Relaxed crystal structures

Cs3V4F12 (R3m), relaxed in r2SCAN+U:
{"group": "R3m", "cell": {"a": 6.127, "c": 29.532}, "sites": [["Cs", "3a", 0, 0, 0.127], ["Cs", "3a", 0, 0, 0.874], ["Cs", "3a", 0, 0, 0.2923], ["V", "3a", 0, 0, 0.0054], ["V", "3a", 0, 0, 0.5033], ["V", "3a", 0, 0, 0.4112], ["V", "3a", 0, 0, 0.5979], ["F", "9b", 0.144, 0.856, 0.459], ["F", "9b", 0.8556, 0.1444, 0.5485], ["F", "9b", 0.1714, 0.8286, 0.6303], ["F", "9b", 0.8357, 0.1643, 0.3765]]}

Cs2Ba2V3F12 (P-3), relaxed in r2SCAN+U:
{"group": "P-3", "cell": {"a": 6.141, "c": 9.331}, "sites": [["Cs", "2d", "1/3", "2/3", 0.1215], ["Ba", "2d", "2/3", "1/3", 0.3911], ["V", "1a", 0, 0, 0], ["V", "2c", 0, 0, 0.294], ["F", "6g", 0.8304, 0.1313, 0.1451], ["F", "6g", 0.2306, 0.886, 0.3889]]}

Cs2Ra2V3F12 (R-3), relaxed in r2SCAN+U:
{"group": "R-3", "cell": {"a": 6.196, "c": 30.003}, "sites": [["Cs", "6c", 0, 0, 0.3784], ["Ra", "6c", 0, 0, 0.2064], ["V", "3a", 0, 0, 0], ["V", "6c", 0, 0, 0.0885], ["F", "18f", 0.6967, 0.8312, 0.9561], ["F", "18f", 0.7054, 0.7984, 0.1288]]}
